Relaxed structures from a DFT study of NH3 adsorbed on AlN(10-10), with one F on each top Al and one H on each top N

They can include metastable forms and reference structures, such as a clean host or a free molecule. Learned potentials proposed many of the starting structures, and made any amorphous part.

A slab (Al48F12H15N49), relaxed in r2SCAN+rVV10 with the first 60 atoms held:
124
Lattice="10.556 0 0 -4.6852 8.7729 0 0 0 29" pbc="T T F"
F 1.662 0.183 5
F 4.399 1.645 5
F 7.137 3.107 5
F -0.681 4.57 5
F 2.057 6.031 5
F 4.794 7.494 5
H 8.136 1.237 5.637
H 0.318 2.699 5.636
H 3.056 4.161 5.636
H 5.794 5.623 5.637
H -2.025 7.085 5.637
H 0.713 8.548 5.637
Al 1.38 0.71 6.552
N 8.307 0.917 6.597
Al 4.118 2.172 6.552
N 0.489 2.379 6.597
Al 6.856 3.635 6.552
N 3.227 3.841 6.597
Al -0.963 5.097 6.552
N 5.964 5.304 6.597
Al 1.775 6.559 6.552
N -1.854 6.766 6.597
Al 4.513 8.021 6.552
N 0.884 8.228 6.597
Al 6.636 0.751 7.45
Al -1.182 2.213 7.45
Al 1.556 3.675 7.45
Al 4.294 5.137 7.45
Al -3.524 6.599 7.45
Al -0.787 8.061 7.45
N 3.015 0.944 7.467
N 5.753 2.406 7.467
N -2.066 3.868 7.467
N 0.672 5.33 7.467
N 3.41 6.792 7.467
N -4.408 8.254 7.467
Al 0 0 9.25
N 6.924 0.213 9.236
Al 2.738 1.462 9.25
N -0.894 1.675 9.236
Al 5.476 2.924 9.25
N 1.843 3.137 9.236
Al -2.342 4.386 9.25
N 4.581 4.599 9.236
Al 0.395 5.848 9.25
N -3.237 6.062 9.236
Al 3.133 7.311 9.25
N -0.499 7.524 9.236
Al 5.278 0.001 10.14
Al 8.015 1.463 10.14
Al 0.197 2.925 10.14
Al 2.935 4.387 10.14
Al 5.673 5.849 10.14
Al -2.146 7.311 10.14
N 1.646 0.213 10.15
N 4.383 1.675 10.15
N 7.121 3.137 10.151
N -0.697 4.6 10.151
N 2.041 6.062 10.15
N 4.779 7.524 10.15
Al 1.37 0.733 11.937
N 8.292 0.944 11.931
Al 4.107 2.195 11.938
N 0.474 2.407 11.931
Al 6.844 3.655 11.94
N 3.211 3.869 11.93
Al -0.973 5.118 11.939
N 5.949 5.33 11.93
Al 1.765 6.581 11.942
N -1.867 6.792 11.929
Al 4.5 8.041 11.94
N 0.869 8.254 11.931
Al 6.647 0.729 12.832
N 3.016 0.945 12.841
Al 9.384 2.191 12.832
N 5.752 2.404 12.84
Al 1.565 3.656 12.83
N -2.063 3.867 12.84
Al 4.301 5.121 12.829
N 0.671 5.33 12.845
Al -3.514 6.582 12.826
N 3.407 6.795 12.848
Al -0.776 8.042 12.83
N -4.406 8.257 12.832
Al 10.541 0.01 14.618
N 6.922 0.212 14.62
Al 2.727 1.484 14.624
N 9.658 1.671 14.62
Al 5.462 2.945 14.621
N 1.84 3.137 14.617
Al -2.352 4.407 14.621
N 4.576 4.596 14.61
Al 0.385 5.869 14.629
N -3.231 6.059 14.607
Al 3.131 7.334 14.645
N -0.501 7.522 14.616
N 1.659 0.19 15.461
Al 8.018 1.448 15.529
N 4.397 1.65 15.481
Al 0.205 2.9 15.528
N 7.131 3.119 15.463
Al 2.945 4.369 15.525
N -0.684 4.572 15.484
Al 5.683 5.832 15.514
N 2.052 6.035 15.485
Al -2.142 7.295 15.519
N 4.799 7.493 15.462
Al 0.602 8.753 15.529
H 1.463 0.479 16.425
H 4.226 1.974 16.439
H 6.962 3.431 16.425
H -0.857 4.888 16.445
H 1.882 6.354 16.446
H 4.837 7.797 16.465
F 8.214 1.04 17.128
F 0.471 2.39 17.097
F 3.212 3.846 17.085
F 5.964 5.281 17.065
F -1.895 6.804 17.096
F 0.863 8.225 17.087
N 5.697 8.224 18.157
H -0.063 0.448 18.318
H -4.029 7.744 18.491
H 4.931 7.931 18.753

A slab (Al48F12H15N49), relaxed in r2SCAN+rVV10 with the first 60 atoms held:
124
Lattice="10.556 0 0 -4.6852 8.7729 0 0 0 29" pbc="T T F"
F 1.662 0.183 5
F 4.399 1.645 5
F 7.137 3.107 5
F -0.681 4.57 5
F 2.057 6.031 5
F 4.794 7.494 5
H 8.136 1.237 5.637
H 0.318 2.699 5.636
H 3.056 4.161 5.636
H 5.794 5.623 5.637
H -2.025 7.085 5.637
H 0.713 8.548 5.637
Al 1.38 0.71 6.552
N 8.307 0.917 6.597
Al 4.118 2.172 6.552
N 0.489 2.379 6.597
Al 6.856 3.635 6.552
N 3.227 3.841 6.597
Al -0.963 5.097 6.552
N 5.964 5.304 6.597
Al 1.775 6.559 6.552
N -1.854 6.766 6.597
Al 4.513 8.021 6.552
N 0.884 8.228 6.597
Al 6.636 0.751 7.45
Al -1.182 2.213 7.45
Al 1.556 3.675 7.45
Al 4.294 5.137 7.45
Al -3.524 6.599 7.45
Al -0.787 8.061 7.45
N 3.015 0.944 7.467
N 5.753 2.406 7.467
N -2.066 3.868 7.467
N 0.672 5.33 7.467
N 3.41 6.792 7.467
N -4.408 8.254 7.467
Al 0 0 9.25
N 6.924 0.213 9.236
Al 2.738 1.462 9.25
N -0.894 1.675 9.236
Al 5.476 2.924 9.25
N 1.843 3.137 9.236
Al -2.342 4.386 9.25
N 4.581 4.599 9.236
Al 0.395 5.848 9.25
N -3.237 6.062 9.236
Al 3.133 7.311 9.25
N -0.499 7.524 9.236
Al 5.278 0.001 10.14
Al 8.015 1.463 10.14
Al 0.197 2.925 10.14
Al 2.935 4.387 10.14
Al 5.673 5.849 10.14
Al -2.146 7.311 10.14
N 1.646 0.213 10.15
N 4.383 1.675 10.15
N 7.121 3.137 10.151
N -0.697 4.6 10.151
N 2.041 6.062 10.15
N 4.779 7.524 10.15
Al 1.367 0.731 11.94
N 8.292 0.943 11.931
Al 4.107 2.195 11.937
N 0.474 2.405 11.931
Al 6.844 3.657 11.939
N 3.212 3.869 11.931
Al -0.974 5.118 11.94
N 5.949 5.331 11.93
Al 1.764 6.58 11.939
N -1.869 6.792 11.93
Al 4.503 8.043 11.942
N 0.871 8.255 11.929
Al 6.647 0.731 12.83
N 3.017 0.946 12.832
Al 9.385 2.19 12.832
N 5.754 2.407 12.842
Al 1.566 3.653 12.831
N 8.49 3.866 12.84
Al 4.303 5.118 12.83
N 0.675 5.329 12.84
Al 7.039 6.584 12.829
N 3.409 6.793 12.845
Al -0.777 8.044 12.825
N 6.145 8.258 12.849
Al -0.001 0.023 14.646
N 6.922 0.212 14.617
Al 2.722 1.472 14.617
N 9.659 1.675 14.62
Al 5.465 2.946 14.624
N 1.84 3.133 14.62
Al 8.199 4.408 14.621
N 4.577 4.599 14.617
Al 0.385 5.87 14.62
N 7.313 6.058 14.61
Al 3.123 7.331 14.629
N -0.493 7.522 14.607
N 1.666 0.182 15.463
Al 8.025 1.443 15.529
N 4.396 1.652 15.463
Al 0.199 2.912 15.529
N 7.134 3.112 15.481
Al 2.942 4.362 15.527
N -0.688 4.582 15.461
Al 5.682 5.831 15.525
N 2.054 6.034 15.485
Al -2.135 7.294 15.514
N 4.79 7.498 15.485
Al 0.596 8.757 15.519
H 4.203 1.943 16.426
H 6.964 3.436 16.439
H -0.857 4.893 16.424
H 1.88 6.351 16.445
H 4.62 7.816 16.445
H 1.709 0.485 16.469
F 8.286 0.914 17.088
F 0.388 2.511 17.131
F 3.207 3.849 17.096
F 5.948 5.308 17.085
F -1.854 6.745 17.065
F 0.841 8.266 17.095
N 2.521 0.917 18.155
H 2.649 1.913 18.302
H 3.337 0.424 18.503
H 1.742 0.647 18.745

A slab (Al48F12H15N49), relaxed in r2SCAN+rVV10 with the first 60 atoms held:
124
Lattice="10.556 0 0 -4.6852 8.7729 0 0 0 29" pbc="T T F"
F 1.662 0.183 5
F 4.399 1.645 5
F 7.137 3.107 5
F -0.681 4.57 5
F 2.057 6.031 5
F 4.794 7.494 5
H 8.136 1.237 5.637
H 0.318 2.699 5.636
H 3.056 4.161 5.636
H 5.794 5.623 5.637
H -2.025 7.085 5.637
H 0.713 8.548 5.637
Al 1.38 0.71 6.552
N 8.307 0.917 6.597
Al 4.118 2.172 6.552
N 0.489 2.379 6.597
Al 6.856 3.635 6.552
N 3.227 3.841 6.597
Al -0.963 5.097 6.552
N 5.964 5.304 6.597
Al 1.775 6.559 6.552
N -1.854 6.766 6.597
Al 4.513 8.021 6.552
N 0.884 8.228 6.597
Al 6.636 0.751 7.45
Al -1.182 2.213 7.45
Al 1.556 3.675 7.45
Al 4.294 5.137 7.45
Al -3.524 6.599 7.45
Al -0.787 8.061 7.45
N 3.015 0.944 7.467
N 5.753 2.406 7.467
N -2.066 3.868 7.467
N 0.672 5.33 7.467
N 3.41 6.792 7.467
N -4.408 8.254 7.467
Al 0 0 9.25
N 6.924 0.213 9.236
Al 2.738 1.462 9.25
N -0.894 1.675 9.236
Al 5.476 2.924 9.25
N 1.843 3.137 9.236
Al -2.342 4.386 9.25
N 4.581 4.599 9.236
Al 0.395 5.848 9.25
N -3.237 6.062 9.236
Al 3.133 7.311 9.25
N -0.499 7.524 9.236
Al 5.278 0.001 10.14
Al 8.015 1.463 10.14
Al 0.197 2.925 10.14
Al 2.935 4.387 10.14
Al 5.673 5.849 10.14
Al -2.146 7.311 10.14
N 1.646 0.213 10.15
N 4.383 1.675 10.15
N 7.121 3.137 10.151
N -0.697 4.6 10.151
N 2.041 6.062 10.15
N 4.779 7.524 10.15
Al 1.371 0.732 11.94
N 8.292 0.944 11.931
Al 4.105 2.193 11.942
N 0.475 2.406 11.931
Al 6.844 3.655 11.94
N 3.213 3.868 11.931
Al -0.973 5.118 11.94
N 5.949 5.329 11.929
Al 1.763 6.58 11.938
N -1.867 6.793 11.93
Al 4.5 8.042 11.937
N 0.87 8.256 11.93
Al 6.647 0.732 12.83
N 3.014 0.948 12.849
Al -1.169 2.192 12.831
N 5.753 2.407 12.846
Al 1.569 3.653 12.832
N 8.49 3.865 12.84
Al 4.304 5.117 12.83
N 0.674 5.329 12.84
Al -3.515 6.581 12.826
N 3.408 6.792 12.841
Al -0.777 8.046 12.829
N 6.145 8.254 12.831
Al 0 0.018 14.617
N 6.926 0.216 14.617
Al 2.719 1.476 14.645
N -0.889 1.675 14.619
Al 5.465 2.944 14.629
N 1.845 3.139 14.62
Al 8.202 4.406 14.621
N 4.583 4.6 14.617
Al 0.385 5.871 14.621
N 7.317 6.055 14.607
Al 3.12 7.332 14.624
N -0.494 7.526 14.61
N 1.66 0.178 15.462
Al 8.032 1.442 15.528
N 4.399 1.651 15.485
Al 0.208 2.914 15.53
N 7.137 3.111 15.485
Al 2.947 4.368 15.529
N -0.687 4.581 15.463
Al 5.685 5.837 15.519
N 2.054 6.037 15.481
Al -2.137 7.293 15.514
N 4.79 7.5 15.461
Al 0.602 8.755 15.525
H 4.229 1.969 16.446
H 6.971 3.431 16.445
H -0.852 4.895 16.425
H 1.88 6.358 16.439
H 4.658 7.824 16.424
H 1.385 0.312 16.465
F 8.31 0.936 17.096
F 0.438 2.523 17.129
F 3.24 3.857 17.088
F 5.956 5.362 17.096
F -1.834 6.753 17.065
F 0.889 8.243 17.085
N -4.125 8.604 18.152
H 10.231 0.3 18.319
H 6.359 7.644 18.473
H 1.237 0.289 18.753

A slab (Al48F12H15N49), relaxed in r2SCAN+rVV10 with the first 60 atoms held:
124
Lattice="10.556 0 0 -4.6852 8.7729 0 0 0 29" pbc="T T F"
F 1.662 0.183 5
F 4.399 1.645 5
F 7.137 3.107 5
F -0.681 4.57 5
F 2.057 6.031 5
F 4.794 7.494 5
H 8.136 1.237 5.637
H 0.318 2.699 5.636
H 3.056 4.161 5.636
H 5.794 5.623 5.637
H -2.025 7.085 5.637
H 0.713 8.548 5.637
Al 1.38 0.71 6.552
N 8.307 0.917 6.597
Al 4.118 2.172 6.552
N 0.489 2.379 6.597
Al 6.856 3.635 6.552
N 3.227 3.841 6.597
Al -0.963 5.097 6.552
N 5.964 5.304 6.597
Al 1.775 6.559 6.552
N -1.854 6.766 6.597
Al 4.513 8.021 6.552
N 0.884 8.228 6.597
Al 6.636 0.751 7.45
Al -1.182 2.213 7.45
Al 1.556 3.675 7.45
Al 4.294 5.137 7.45
Al -3.524 6.599 7.45
Al -0.787 8.061 7.45
N 3.015 0.944 7.467
N 5.753 2.406 7.467
N -2.066 3.868 7.467
N 0.672 5.33 7.467
N 3.41 6.792 7.467
N -4.408 8.254 7.467
Al 0 0 9.25
N 6.924 0.213 9.236
Al 2.738 1.462 9.25
N -0.894 1.675 9.236
Al 5.476 2.924 9.25
N 1.843 3.137 9.236
Al -2.342 4.386 9.25
N 4.581 4.599 9.236
Al 0.395 5.848 9.25
N -3.237 6.062 9.236
Al 3.133 7.311 9.25
N -0.499 7.524 9.236
Al 5.278 0.001 10.14
Al 8.015 1.463 10.14
Al 0.197 2.925 10.14
Al 2.935 4.387 10.14
Al 5.673 5.849 10.14
Al -2.146 7.311 10.14
N 1.646 0.213 10.15
N 4.383 1.675 10.15
N 7.121 3.137 10.151
N -0.697 4.6 10.151
N 2.041 6.062 10.15
N 4.779 7.524 10.15
Al 1.369 0.732 11.939
N 8.292 0.943 11.93
Al 4.107 2.195 11.942
N 0.476 2.406 11.929
Al 6.843 3.655 11.941
N 3.212 3.868 11.931
Al -0.973 5.12 11.938
N 5.949 5.33 11.931
Al 1.764 6.581 11.938
N -1.869 6.793 11.931
Al 4.502 8.042 11.939
N 0.868 8.255 11.93
Al 6.644 0.735 12.829
N 3.014 0.944 12.845
Al -1.171 2.195 12.825
N 5.75 2.409 12.849
Al 1.566 3.655 12.83
N -2.063 3.87 12.832
Al 4.305 5.115 12.832
N 0.674 5.332 12.842
Al 7.042 6.577 12.831
N 3.41 6.79 12.84
Al -0.777 8.042 12.83
N -4.406 8.253 12.84
Al -0.009 0.021 14.621
N 6.919 0.209 14.61
Al 2.728 1.482 14.629
N -0.888 1.673 14.607
Al 5.474 2.947 14.646
N 1.842 3.136 14.616
Al 8.198 4.396 14.617
N 4.579 4.599 14.62
Al 0.385 5.871 14.624
N 7.316 6.057 14.62
Al 3.12 7.332 14.621
N -0.503 7.524 14.617
N 1.659 0.186 15.484
Al 8.026 1.445 15.514
N 4.395 1.649 15.485
Al 0.201 2.908 15.519
N 7.142 3.106 15.462
Al 2.944 4.367 15.529
N -0.684 4.576 15.461
Al 5.676 5.835 15.53
N 2.054 6.037 15.481
Al -2.137 7.286 15.527
N 4.789 7.505 15.463
Al 0.603 8.755 15.525
H 1.485 0.502 16.445
H 4.225 1.967 16.446
H -0.879 4.867 16.424
H 1.884 6.36 16.439
H 4.619 7.817 16.425
H 7.184 3.409 16.466
F 8.307 0.894 17.065
F 0.446 2.419 17.096
F 3.206 3.839 17.088
F 5.872 5.427 17.129
F -1.871 6.774 17.096
F 0.869 8.232 17.085
N 8.043 3.831 18.151
H -2.411 4.828 18.313
H -1.674 3.358 18.472
H 7.287 3.525 18.754
